Relaxed structures: AlPd on amorphous Al2O3

The learned potential PET-MAD made the oxide and the electrode by melting and quenching. DFT then relaxed the atoms toward forces of 0.1 eV/Å.

A periodic stack of oxide and electrode (Al97O87Pd38), relaxed in r2SCAN:
222
Lattice="10.5 0 0 0 10.5 0 0 0 26.585" pbc="T T T"
O 8.018 8.027 0.057
Al 10.336 2.905 0.399
O 2.304 5.51 0.481
Al 0.654 5.903 0.646
O 7.379 5.254 0.66
O 1.649 2.833 1.023
O 4.759 1.35 1.163
O 4.588 4.197 1.157
O 9.522 1.508 1.284
O 10.262 4.502 1.338
O 2.829 9.107 1.261
O 7.048 2.774 1.414
Al 5.367 10.06 1.441
Al 10.382 10.436 1.523
O 7.146 10.38 1.58
Al 7.705 8.638 1.793
Al 3.227 5.091 1.876
O 0.628 7.221 1.864
O 5.906 8.254 1.873
Al 5.369 2.797 1.987
Al 7.92 1.383 2.051
O 1.313 0.65 2.165
Al 2.19 7.882 2.327
Al 7.398 5.49 2.43
O 9.419 9.206 2.373
O 3.474 6.723 2.597
O 8.193 7.066 2.634
Al 1.784 2.441 2.751
Al 2.768 10.391 2.821
O 4.521 10.136 3.046
Al 10.002 4.32 3.088
Al 5.109 7.239 3.079
Al 9.833 7.495 3.174
O 2.568 4.186 3.268
O 8.278 4.211 3.297
O 5.878 5.665 3.323
O 0.312 2.866 3.682
O 5.781 3.023 3.711
O 1.898 9.037 3.655
O 2.834 1.461 3.79
O 8.047 1.535 3.817
O 10.256 5.815 3.85
Al 7.604 3.128 4.552
O 4.933 8.083 4.625
O 6.971 9.742 4.606
Al 5.261 9.83 4.624
Al 5.266 4.37 4.783
O 10.243 7.956 4.886
O 10.129 0.259 5.004
Al 2.683 4.703 5.09
Al 0.784 9.339 5.081
Al 8.252 0.246 5.152
Al 0.044 1.989 5.213
O 4.147 5.715 5.312
Al 3.255 1.729 5.471
O 3.834 3.368 5.517
Al 10.383 6.245 5.585
O 6.806 4.329 5.695
O 4.196 0.225 5.823
O 9.074 2.813 5.803
O 1.361 5.388 5.908
Al 4.818 7.126 6.069
O 1.56 2.044 6.182
O 1.818 9.358 6.402
O 9.028 6.045 6.646
Al 7.458 5.398 7.074
O 6.213 6.722 7.092
Al 3.282 9.733 7.186
O 4.326 8.281 7.312
Pd 7.032 0.518 7.385
Al 8.537 2.409 7.514
Al 1.477 2.31 8.016
Al 5.67 7.812 8.513
Pd 6.324 3.094 8.603
Pd 9.426 7.448 8.642
Al 8.525 9.635 8.577
Al 5.077 0.946 9.006
Pd 2.627 0.363 9.248
Al 1.495 4.765 9.223
Pd 3.483 3.088 9.333
Pd 9.97 3.233 9.311
Pd 2.865 6.811 9.381
Al 5.086 5.036 9.519
Pd 7.72 5.224 9.683
Al 1.106 8.692 9.655
Al 0.227 0.91 9.919
Pd 8.005 1.317 9.93
Pd 6.468 9.512 10.189
Pd 0.226 6.371 10.719
Al 3.994 9.377 10.71
Al 7.92 7.404 10.809
Pd 5.227 7.066 10.877
Pd 9.46 9.435 10.964
Al 6.727 3.341 11.155
Pd 5.275 1.325 11.483
Al 2.831 1.951 11.489
Pd 1.238 3.826 11.617
Al 9.268 4.437 11.674
Al 2.585 5.984 11.678
Pd 1.694 10.158 11.803
Pd 4.337 4.147 11.884
Pd 9.745 1.8 12.014
Al 7.636 0.518 12.31
Pd 7.01 5.585 12.476
Al 0.759 8.018 12.562
Pd 3.375 8.036 12.788
Al 5.993 8.776 12.785
Pd 8.521 8.048 13.255
Al 3.711 0.066 13.369
Al 10.089 10.248 13.487
Pd 7.759 3.094 13.561
Al 4.768 6.047 13.648
Pd 1.354 1.593 13.71
Pd 0.552 5.77 13.658
Al 2.511 3.868 13.8
Al 5.241 3.213 14.042
Pd 6.006 0.789 14.2
Al 10.238 3.326 14.157
Al 8.688 5.501 14.383
Pd 1.802 9.463 14.744
Al 2.562 7.039 14.96
Pd 4.71 8.806 15.029
Al 6.95 7.365 15.145
Al 10.251 7.76 15.137
Al 7.767 9.842 15.074
Pd 3.501 1.732 15.276
Pd 6.578 4.972 15.472
Al 8.293 1.991 15.676
Pd 3.708 4.504 15.861
Pd 10.125 0.009 16.011
Al 1.077 4.982 16.041
Al 1.061 2.111 16.234
Pd 5.839 2.571 16.538
Al 4.846 6.57 16.568
Al 5.047 0.259 16.88
Pd 9.62 3.742 16.976
Al 1.167 8.726 17.202
Pd 6.204 8.562 17.27
Al 8.719 8.675 17.26
Pd 7.592 0.464 17.359
Pd 2.489 6.552 17.415
Pd 10.123 6.664 17.378
Pd 2.484 0.386 17.518
Al 3.652 2.716 17.666
Al 7.29 3.953 17.921
Al 3.74 8.661 18.111
O 3.09 3.203 19.296
Al 9.714 3.53 19.52
O 7.007 4.551 19.508
O 4.027 8.187 19.835
Al 2.168 1.65 19.866
O 8.819 2.019 20.181
O 0.727 2.749 20.225
O 9.69 7.566 20.161
O 7.231 9.648 20.161
Al 2.828 4.663 20.254
O 1.957 6.279 20.366
Al 5.618 8.815 20.361
O 6.548 7.23 20.498
O 1.058 0.341 20.629
Al 6.143 5.488 20.633
Al 8.134 8.13 20.57
Al 7.633 0.8 20.784
O 4.413 5.188 20.791
O 10.091 4.829 20.903
Al 0.247 6.497 20.984
Al 10.204 1.346 21.155
Al 3.163 7.409 21.169
O 3.214 1.232 21.475
O 6.252 1.456 21.508
O 9.029 0.113 21.798
O 2.293 4.196 21.941
O 2.16 8.636 21.927
O 5.025 9.429 21.864
Al 2.118 10.398 21.945
Al 0.561 3.863 22.088
Al 4.75 1.613 22.314
O 6.66 5.356 22.424
O 8.128 8.078 22.372
O 0.051 2.277 22.637
Al 3.785 4.82 22.714
O 3.742 6.669 22.66
O 4.896 3.353 22.826
O 0.433 6.845 22.83
Al 7.043 6.945 23.164
Al 8.809 9.556 23.178
Al 6.517 3.834 23.406
O 7.893 2.731 23.511
Al 1.314 8.362 23.506
Al 5.602 9.603 23.464
O 1.29 10.233 23.532
O 10.277 4.461 23.692
O 4.817 0.678 23.916
O 5.712 7.858 23.935
O 7.257 10.088 23.869
Al 9.882 6.1 24.143
Al 9.696 2.794 24.176
O 9.954 8.661 24.231
Al 7.65 1.202 24.419
O 9.374 0.844 24.515
O 3.658 5.159 24.477
O 8.072 6.375 24.522
Al 4.146 6.936 24.456
O 2.757 8.18 24.836
Al 0.56 0.397 25.041
O 6.235 4.2 25.146
O 0.701 2.279 25.39
O 3.906 2.729 25.635
O 6.67 1.73 25.725
O 2.295 0.437 25.833
Al 4.966 1.225 25.755
O 10.414 6.655 25.804
O 9.007 3.317 25.852
Al 4.571 4.544 25.862
Al 9.627 8.296 25.936
O 5.196 6.421 25.951
Al 2.347 2.179 26.139
Al 6.998 6.555 26.079
Al 3.125 9.41 26.134
O 4.832 9.912 26.239
Al 7.339 3.502 26.387
O 0.016 9.75 26.467

A periodic stack of oxide and electrode (Al97O87Pd38), relaxed in r2SCAN:
222
Lattice="10.5 0 0 0 10.5 0 0 0 27.3416" pbc="T T T"
O 6.029 3.655 0.262
O 8.838 4.625 0.259
Al 2.722 5.948 0.261
O 6.285 6.153 0.449
Al 0.081 0.566 0.519
Al 5.547 1.95 0.478
O 2.653 4.252 0.613
O 3.774 1.501 0.657
Al 3.312 10.242 0.786
O 1.491 9.921 0.89
O 0.816 6.2 1.007
Al 2.478 2.66 1.062
Al 0.938 8.013 1.097
Al 7.274 4.869 1.207
Al 5.483 7.666 1.19
O 9.553 8.376 1.339
Al 9.942 5.316 1.491
O 3.902 6.719 1.582
O 4.718 9.478 1.601
O 9.924 1.225 2.015
O 5.999 1.46 2.121
O 8.51 6.153 2.257
O 0.022 4.187 2.709
O 6.412 7.806 2.682
O 7.838 9.894 2.72
Al 6.05 10.199 2.684
O 2.095 2.397 2.787
O 7.088 4.205 2.827
O 1.718 7.896 2.756
Al 8.285 8.108 2.753
Al 0.302 2.463 2.954
Al 3.073 6.681 3.181
Al 6.339 2.704 3.4
Al 8.972 0.557 3.565
O 2.476 5.099 3.715
Al 7.855 5.598 3.912
O 7.641 1.756 4.12
O 4.754 3.07 4.191
Al 2.869 3.316 4.222
Al 0.859 8.428 4.184
Al 0.614 5.039 4.333
O 10.038 9.58 4.252
O 5.548 9.75 4.295
O 10.206 1.686 4.378
O 8.262 7.447 4.425
Al 5.819 7.786 4.443
O 3.987 7.45 4.564
O 6.224 5.985 4.709
O 9.298 4.976 4.793
O 0.751 6.794 4.968
O 1.261 3.572 5.19
O 2.007 9.279 5.202
O 3.16 1.859 5.642
Al 0.282 2.268 5.937
O 7.195 3.69 5.949
Al 7.76 1.929 5.955
Al 4.764 2.628 6.013
Al 3.219 8.215 5.995
Al 2.526 0.282 6.088
O 8.405 0.26 6.074
O 6.433 8.395 6.126
Al 9.923 9.975 6.092
Al 5.74 10.082 6.06
Al 8.031 7.612 6.233
O 5.976 1.346 6.291
Al 6.158 5.095 6.271
O 0.806 0.634 6.535
Al 8.832 4.551 6.474
O 3.988 9.755 6.561
O 9.314 2.817 6.691
O 4.709 4.23 6.726
O 9.708 8.254 6.684
Al 0.496 6.952 6.779
O 7.695 5.972 6.877
O 2.177 7.425 7.211
O 10.338 5.38 7.263
Pd 4.944 8.509 8.834
Al 0.203 4.703 8.915
Pd 4.149 5.455 8.888
Al 2.628 7.5 9.094
Pd 6.31 0.35 9.45
Pd 0.441 8.877 9.403
Pd 2.057 3.055 9.666
Al 6.239 6.678 9.723
Pd 7.879 8.593 9.907
Al 8.946 0.305 10.027
Al 4.126 1.348 10.03
Pd 9.792 2.746 10.145
Al 8.42 4.887 10.426
Al 1.151 0.879 10.479
Pd 1.497 5.813 10.574
Al 6.859 2.324 10.755
Pd 2.875 9.533 10.783
Al 9.821 7.235 10.863
Al 3.585 4.282 11.066
Pd 6.024 4.639 11.149
Al 5.472 9.09 11.117
Pd 4.12 6.92 11.324
Pd 10.396 9.589 11.94
Al 1.009 3.372 12.128
Pd 7.589 6.858 12.095
Pd 2.999 1.607 12.22
Pd 8.606 1.415 12.253
Al 1.776 7.673 12.325
Pd 5.742 0.575 12.631
Al 7.747 9.491 12.575
Pd 9.93 5.347 12.66
Al 7.872 3.857 12.882
Al 5.053 3.029 12.957
Pd 2.578 5.328 13.172
Al 5.292 5.78 13.26
Al 3.541 9.758 13.284
Al 0.798 0.932 13.482
Pd 5.563 8.236 13.493
Al 9.644 7.922 13.644
Pd 9.824 2.826 14.303
Pd 1.265 9.166 14.444
Al 7.412 1.724 14.497
Al 7.905 6.049 14.468
Pd 2.275 2.787 14.578
Pd 9.176 10.463 14.553
Al 0.777 4.711 14.761
Pd 4.881 1.836 15.084
Pd 6.425 4.185 15.129
Al 2.109 6.94 15.127
Al 3.849 4.571 15.21
Al 5.725 10.008 15.258
Pd 7.698 8.334 15.435
Al 2.784 0.597 15.711
Pd 10.091 6.603 15.674
Al 5.522 6.994 15.795
Pd 3.673 8.701 15.889
Al 8.952 4.278 16.296
Al 0.215 10.325 16.439
Al 0.916 2.697 16.714
Al 7.881 10.26 16.902
Pd 9.037 1.924 17.025
Al 6.467 2.144 16.99
Pd 7.509 6.109 17.102
Pd 3.408 6.211 17.221
Pd 3.36 3.157 17.297
Pd 1.239 8.134 17.385
Al 5.367 4.742 17.5
Pd 4.597 0.519 17.581
Al 9.164 7.897 17.607
Pd 1.89 0.677 18.056
Pd 10.37 5.679 18.417
Al 3.321 9 18.375
Pd 7.315 3.81 18.637
Pd 9.694 10.06 18.578
Al 2.068 4.709 18.728
Al 9.79 3.362 18.926
Al 4.892 2.453 19.189
O 3.432 8.453 20.119
O 6.437 7.109 20.343
O 0.044 2.51 20.402
Al 6.232 5.225 20.406
O 2.297 4.448 20.494
O 0.434 9.759 20.745
Al 0.273 6.27 20.792
O 4.783 2.788 20.93
Al 4.777 7.501 20.926
Al 10.258 0.901 21.059
O 4.591 5.658 21.074
Al 1.969 8.956 21.117
O 9.371 7.312 21.178
O 8.684 0.151 21.255
Al 1.046 3.57 21.403
Al 7.678 7.01 21.59
Al 3.652 4.203 21.747
O 1.574 7.294 21.685
Al 9.333 9.036 21.753
O 7.157 5.398 22.111
O 6.452 0.546 22.209
O 0.149 4.904 22.188
O 4.976 8.666 22.241
O 2.274 2.917 22.399
Al 5.495 2.009 22.465
O 7.728 8.443 22.559
O 2.27 9.924 22.598
Al 8.135 1.137 22.77
O 10.182 1.279 22.827
O 7.218 2.735 23.009
Al 6.508 9.544 23.125
O 4.589 3.462 23.228
O 3.073 5.437 23.303
Al 2.154 6.899 23.331
O 10.196 9.149 23.276
O 4.232 0.926 23.39
Al 3.928 9.594 23.366
Al 7.145 4.405 23.601
Al 0.825 0.047 23.689
Al 3.079 2.176 23.755
Al 10.367 5.111 23.925
O 3.074 8.134 24.233
O 7.873 0.159 24.276
O 0.609 6.688 24.252
O 8.67 4.885 24.451
O 5.457 9.39 24.536
O 1.657 1.365 24.587
Al 4.046 4.646 24.566
Al 10.268 8.219 24.754
O 5.926 4.805 24.908
O 3.088 3.256 25.23
O 0.337 4.028 25.323
O 0.976 9.444 25.305
Al 1.472 2.716 25.713
Al 2.493 8.706 25.783
Al 7.972 0.887 25.858
O 8.555 2.446 25.928
O 9.082 7.826 25.899
Al 9.136 3.998 25.963
O 3.919 5.665 26.177
Al 5.569 9.729 26.214
O 3.79 9.69 26.506
O 6.27 0.84 26.609
Al 5.521 5.092 26.611
O 9.103 10.462 26.962
O 2.14 7.619 27.072
Al 8.514 8.755 27.204
O 1.106 2.01 27.335
O 6.642 8.712 27.281

A periodic stack of oxide and electrode (Al97O87Pd38), relaxed in r2SCAN:
222
Lattice="10.5 0 0 0 10.5 0 0 0 27.0177" pbc="T T T"
O 4.816 2.435 0.056
O 1.141 4.981 0.083
Al 6.035 8.69 0.15
O 3.987 5.348 0.258
O 6.082 10.373 0.354
Al 5.147 4.053 0.653
O 6.842 4.235 0.681
O 4.462 8.057 0.658
O 7.668 8.193 0.748
O 0.281 1.743 0.766
Al 0.515 3.541 1.031
Al 5.706 1.284 1.199
O 0.323 9.551 1.344
Al 2.526 5.336 1.369
Al 0.206 7.852 1.733
O 1.635 6.835 1.874
O 2.081 3.646 1.952
Al 7.731 3.657 2.029
Al 0.615 0.552 2.129
O 7.281 1.853 2.141
O 9.562 4.037 2.085
Al 4.446 7.596 2.298
O 4.703 3.807 2.393
O 4.522 1.199 2.521
O 6.038 6.892 2.521
O 9.313 6.945 2.575
Al 7.652 7.711 2.6
Al 3.305 2.612 2.81
O 3.645 6.072 2.842
O 2.123 0.966 2.935
Al 5.392 5.263 3.214
Al 8.041 0.67 3.262
O 9.825 0.683 3.307
O 3.735 8.74 3.341
O 7.516 9.446 3.288
Al 3.538 10.455 3.343
O 7.148 4.652 3.399
Al 9.722 5.362 3.371
Al 2.137 6.877 3.664
O 0.849 5.529 4.005
O 1.052 8.227 4.019
O 3.122 2.876 4.625
O 7.6 7.244 4.632
O 5.422 5.547 4.947
O 4.117 0.225 5.013
O 8.102 1.114 5.01
O 9.051 4.833 4.99
Al 9.939 0.583 5.138
Al 7.304 5.534 5.084
Al 7.674 8.937 5.051
O 0.086 2.21 5.403
O 2.704 6.331 5.399
O 9.313 9.39 5.428
Al 0.393 8.637 5.565
Al 4.086 1.825 5.755
Al 1.697 2.82 5.759
Al 1.074 5.79 5.761
O 6.489 9.832 6.023
Al 9.621 3.568 6.097
Al 4.279 6.118 6.147
Al 4.78 9.457 6.101
O 1.006 10.25 6.095
O 5.703 2.304 6.274
O 0.848 4.221 6.482
O 0.189 7.121 6.488
Al 7.216 1.168 6.595
O 4.532 7.787 6.687
O 2.657 1.818 6.841
O 7.091 5.128 6.85
O 8.371 2.748 7.022
Al 5.932 3.801 7.316
O 4.4 4.803 7.356
Al 2.11 0.181 7.502
O 3.801 9.993 7.48
Al 10.246 6.998 8.297
Al 3.766 8.37 8.36
Al 7.647 5.87 8.47
Al 8.263 2.882 8.862
Al 8.012 8.448 9.048
Pd 7.918 0.469 9.057
Al 4.582 4.962 9.252
Pd 1.872 5.57 9.272
Al 10.228 10.235 9.316
Pd 9.706 4.775 9.413
Pd 1.499 8.416 9.376
Pd 5.873 2.583 9.506
Pd 5.729 7.236 9.535
Al 5.711 0.006 9.669
Pd 1.968 0.587 9.977
Al 2.035 3.102 9.974
Pd 10.047 2.029 10.419
Al 3.274 7.03 10.618
Pd 4.108 9.319 10.962
Al 3.912 1.521 11.14
Al 0.38 6.497 11.146
Pd 9.667 8.653 11.176
Pd 6.897 8.958 11.283
Pd 3.483 4.759 11.511
Al 8.73 4.047 11.593
Al 8.501 0.547 11.825
Al 5.648 3.553 11.776
Pd 0.822 4.112 11.773
Al 1.704 9.084 11.833
Al 5.536 6.682 11.972
Pd 5.99 0.919 12.249
Al 8.12 7.028 12.36
Al 1.549 1.745 12.467
Pd 7.054 4.967 13.195
Pd 3.388 7.54 13.151
Pd 9.679 2.431 13.309
Pd 0.108 10.329 13.272
Pd 3.754 2.664 13.384
Al 5.423 9.22 13.429
Pd 3.208 10.4 13.454
Al 1.862 5.586 13.592
Pd 9.866 5.578 13.567
Al 10.43 7.923 13.612
Al 7.243 2.492 13.745
Pd 8.007 9.252 13.76
Al 4.472 5.135 13.921
Pd 6.005 7.075 14.631
Al 0.456 3.681 15.019
Al 9.086 0.693 15.141
Pd 1.458 1.38 15.088
Pd 6.347 0.697 15.177
Al 1.879 9.233 15.233
Pd 5.554 3.432 15.418
Pd 8.513 4.017 15.391
Al 8.284 6.515 15.406
Al 3.968 1.378 15.646
Pd 2.796 4.022 15.698
Pd 2.973 6.82 15.769
Al 0.529 6.381 15.949
Pd 9.687 8.664 15.906
Pd 4.526 9.126 15.857
Al 7.151 8.962 16.041
Al 4.823 5.474 16.67
Al 7.314 2.378 16.905
Pd 10.016 2.281 16.968
Al 1.962 2.354 17.365
Al 0.24 10.461 17.377
Pd 8.145 0.17 17.499
Pd 7.071 4.904 17.466
Pd 2.813 10.484 17.49
Pd 6.133 7.451 17.622
Pd 1.261 8.171 17.643
Al 5.598 10.319 17.906
Pd 9.356 6.509 18.021
Al 3.696 7.958 18
Al 9.316 4.106 18.34
Al 0.838 6.433 19.368
Al 7.064 4.33 19.796
O 5.521 10.414 19.811
O 3.952 7.727 19.873
Al 1.287 9.165 19.945
O 8.705 3.606 19.995
O 2.057 5.237 20.17
O 6.041 2.891 20.445
O 0.615 2.492 20.649
Al 4.277 9.374 20.629
O 2.695 10.175 20.578
Al 6.478 1.139 20.722
O 1.01 7.574 20.737
Al 3.447 6.263 20.772
O 0.235 10.373 20.767
O 3.04 2.536 20.927
Al 8.748 6.827 20.872
O 8.248 1.032 20.992
O 7.342 5.667 21.04
O 8.408 8.514 21.017
Al 1.705 1.076 21.148
Al 9.399 2.449 21.093
Al 1.746 3.755 21.121
O 4.733 5.078 21.194
Al 4.549 3.263 21.363
Al 9.125 10 21.434
O 5.71 1.052 22.321
O 4.634 8.989 22.289
Al 6.202 5.329 22.353
O 9.772 6.478 22.356
O 2.853 6.729 22.355
Al 1.037 7.184 22.583
O 9.688 2.901 22.771
O 1.431 1.14 22.942
O 1.736 4.023 22.909
O 1.305 8.789 23.05
O 6.889 3.842 23.111
O 4.486 3.448 23.155
O 5.871 6.83 23.22
O 9.35 10.283 23.225
Al 4.043 7.527 23.413
Al 5.878 2.309 23.64
Al 0.614 10.192 23.629
Al 5.052 10.176 23.602
Al 0.856 2.629 23.807
Al 8.443 3.304 23.963
Al 3.173 4.3 24.053
Al 9.469 6.196 24.105
O 6.714 9.566 24.15
O 7.5 1.818 24.408
O 0.678 6.45 24.427
Al 6.788 7.792 24.385
Al 8.117 0.158 24.476
O 4.8 1.173 24.583
O 3.773 5.938 24.624
O 3.9 8.955 24.58
O 8.9 4.742 24.754
O 8.475 7.555 24.864
O 10.329 2.01 25.1
O 2.612 2.962 25.104
O 0.97 10.036 25.365
O 5.83 7.503 25.809
Al 2.592 9.348 25.801
Al 3.681 1.696 25.855
O 8.944 10.163 26.01
Al 1.011 6.529 26.147
Al 4.127 6.842 26.222
Al 10.473 0.722 26.277
O 2.431 7.591 26.251
Al 8.896 8.39 26.47
O 3.047 0.301 26.63
O 10.245 7.429 26.999

A periodic stack of oxide and electrode (Al97O87Pd38), relaxed in r2SCAN:
222
Lattice="10.5 0 0 0 10.5 0 0 0 28.3386" pbc="T T T"
Al 3.469 1.543 0.125
O 4.348 3.091 0.143
Al 9.034 5.552 0.323
O 5.44 7.792 0.295
O 4.843 0.22 0.441
Al 1.83 5.773 0.366
O 8.425 3.861 0.632
Al 4.196 9.083 0.553
Al 5.998 3.454 0.671
Al 9.586 9.861 0.662
O 0.178 5.311 0.85
O 0.967 9.876 0.829
Al 6.553 0.251 0.889
O 9.593 1.092 0.945
O 6.899 1.961 0.918
O 7.959 6.714 0.869
O 2.05 7.396 1.039
Al 0.975 1.129 1.405
Al 6.376 6.702 1.448
O 5.569 5.056 1.512
Al 8.644 2.378 1.712
O 2.812 1.544 1.928
O 2.347 4.808 1.901
O 9.262 8.976 2.133
O 3.769 9.146 2.274
O 0.139 2.745 2.405
Al 0.645 4.456 2.412
Al 4.009 4.977 2.443
O 6.57 9.945 2.531
Al 2.692 7.778 2.647
O 3.998 6.607 3.128
O 6.676 7.346 3.107
Al 7.819 8.765 3.147
O 0.622 0.359 3.21
O 7.893 2.319 3.269
Al 3.47 2.167 3.441
Al 0.001 9.226 3.413
Al 4.967 9.892 3.449
O 4.387 3.73 3.614
O 1.304 8.025 3.683
O 4.914 1.139 3.825
O 10.417 4.999 3.836
Al 0.476 1.899 4.018
Al 6.685 1.681 4.338
Al 5.313 7.146 4.297
O 2.031 2.712 4.401
O 9.053 8.834 4.472
O 4.913 8.74 4.7
O 7.364 0.404 5.266
Al 4.984 4.072 5.338
O 5.681 5.736 5.322
O 2.163 5.867 5.363
Al 1.387 7.412 5.447
O 10.177 1.523 5.511
Al 10.043 5.182 5.499
O 6.346 2.967 5.563
Al 2.175 4.154 5.705
O 8.39 4.771 5.935
O 10.233 6.889 5.977
Al 9.025 8.197 6.137
Al 8.76 0.622 6.198
O 1.523 8.968 6.155
O 3.684 3.718 6.347
O 0.534 3.932 6.433
Al 7.072 5.906 6.483
O 7.513 7.519 6.504
Al 7.569 3.405 6.777
O 9.491 9.699 6.991
Al 10.473 2.393 7.131
O 8.656 2.134 7.295
Al 0.782 9.743 7.5
O 6.751 4.674 7.753
O 0.897 1.054 7.866
Pd 2.258 6.254 8.73
Al 1.47 1.121 9.598
Al 6.984 4.602 9.552
Al 1.683 8.544 9.685
Al 4.157 7.254 9.905
Pd 3.811 9.959 9.973
Pd 7.587 2.285 10.163
Al 3.02 4.415 10.171
Al 6.297 9.02 10.431
Al 0.539 5.888 10.451
Pd 0.641 3.245 10.556
Pd 6.317 6.475 10.943
Pd 5.217 3.757 11.013
Pd 3.176 1.902 11.151
Pd 8.863 4.918 11.181
Al 8.459 7.539 11.349
Al 5.785 1.142 11.386
Pd 8.273 10.173 11.484
Pd 0.239 8.328 11.683
Al 9.325 2.09 11.845
Pd 4.516 8.365 12.146
Al 2.388 9.954 12.062
Al 2.295 7.138 12.354
Pd 2.064 4.6 12.514
Al 4.589 5.7 12.505
Pd 7.259 3.124 12.836
Al 1.359 2.085 12.916
Al 10.369 6.166 13.142
Al 10.361 10.246 13.098
Al 4.131 2.967 13.174
Al 6.619 9.642 13.214
Pd 4.421 0.355 13.443
Al 7.586 5.57 13.359
Pd 10.06 3.764 13.724
Pd 8.678 8.318 13.882
Pd 8.531 1.038 14.169
Pd 5.992 7.298 14.22
Al 3.471 8.589 14.43
Pd 5.516 4.413 14.602
Pd 3.189 6.083 14.574
Pd 0.958 8.014 14.568
Pd 1.879 0.271 14.682
Al 6.171 1.764 14.691
Al 1.923 3.854 15.015
Al 8.075 3.628 15.338
Pd 9.325 5.983 15.448
Pd 3.85 2.245 15.515
Al 9.864 9.827 15.743
Pd 6.88 9.966 15.728
Pd 10.415 1.985 15.889
Al 7.6 7.638 16.173
Al 4.399 10.38 16.24
Al 1.566 6.363 16.441
Al 4.768 6.727 16.369
Al 1.931 9.08 16.701
Al 8.135 1.353 16.826
Al 10.468 4.236 16.812
Pd 6.887 5.385 16.824
Pd 3.734 4.536 16.949
Al 2.007 1.478 16.969
Al 5.889 3.113 17.162
Pd 10.068 7.903 17.438
Pd 5.707 8.543 17.765
Pd 0.284 0.04 18.139
Pd 8.604 3.497 18.108
Al 8.156 9.351 18.102
Pd 3.886 2.05 18.406
Al 8.658 6.029 18.411
Pd 3.226 6.993 18.359
Al 5.871 0.471 18.512
Pd 3.398 9.716 18.629
Pd 0.741 5.68 18.747
Pd 0.957 2.822 18.839
Pd 8.179 0.939 19.25
Al 2.901 4.468 19.184
Al 1.233 8.351 19.288
Al 2.12 0.834 19.815
O 8.478 5.984 20.239
Al 9.591 4.475 20.655
O 3.427 4.187 20.909
Al 9.556 7.159 20.966
O 0.353 8.398 20.968
O 0.029 3.045 21.433
Al 1.852 3.099 21.37
O 8.64 0.715 21.518
O 2.288 1.316 21.594
O 0.048 5.777 21.652
O 6.028 5.917 21.771
O 8.19 3.769 21.864
Al 4.443 5.104 22.013
O 8.243 8.12 21.994
Al 9.128 2.256 22.106
Al 8.565 9.824 22.52
Al 1.565 5.801 22.642
O 3.344 6.42 22.569
Al 6.811 7.247 22.641
Al 0.938 8.742 22.571
Al 6.98 4.676 22.695
O 2.584 9.328 22.661
O 1.879 4.078 22.935
Al 3.09 0.581 23.006
O 5.41 3.93 23.131
O 5.5 8.222 23.332
Al 3.658 8.019 23.403
O 10.177 9.679 23.374
O 1.066 7.26 23.537
O 3.386 2.144 23.801
O 7.384 10.22 23.79
O 9.231 2.109 23.87
O 7.516 6.02 23.85
O 4.198 10.311 24.2
Al 4.983 2.692 24.41
Al 5.828 9.689 24.386
Al 2.482 3.659 24.592
O 9.971 5.095 24.825
O 6.359 1.804 24.93
Al 8.019 1.241 24.969
Al 9.985 3.3 25.014
O 2.151 5.442 25.028
O 3.234 8.025 25.128
Al 10.248 9.467 25.146
Al 0.651 6.48 25.183
O 9.764 7.689 25.275
O 1.138 2.725 25.426
Al 8.524 6.334 25.366
O 4.049 3.676 25.556
O 1.228 10.222 25.738
O 8.829 10.305 25.83
Al 3.575 9.712 25.954
O 5.415 9.219 26.091
O 8.748 2.635 26.157
Al 3.057 6.517 26.182
O 4.857 6.219 26.344
O 7.441 7.586 26.285
Al 1.666 1.309 26.446
O 3.393 0.915 26.641
Al 5.767 7.619 26.813
O 8.688 5.357 26.917
O 1.357 6.998 26.878
Al 8.368 8.948 26.931
Al 4.53 4.432 27.06
Al 7.988 3.759 27.2
O 6.292 4.057 27.345
O 3.055 5.278 27.609
O 3.064 8.938 27.563
O 9.963 8.699 27.671
Al 1.317 8.516 28.025
O 1.613 1.787 28.141
O 7.745 9.824 28.33
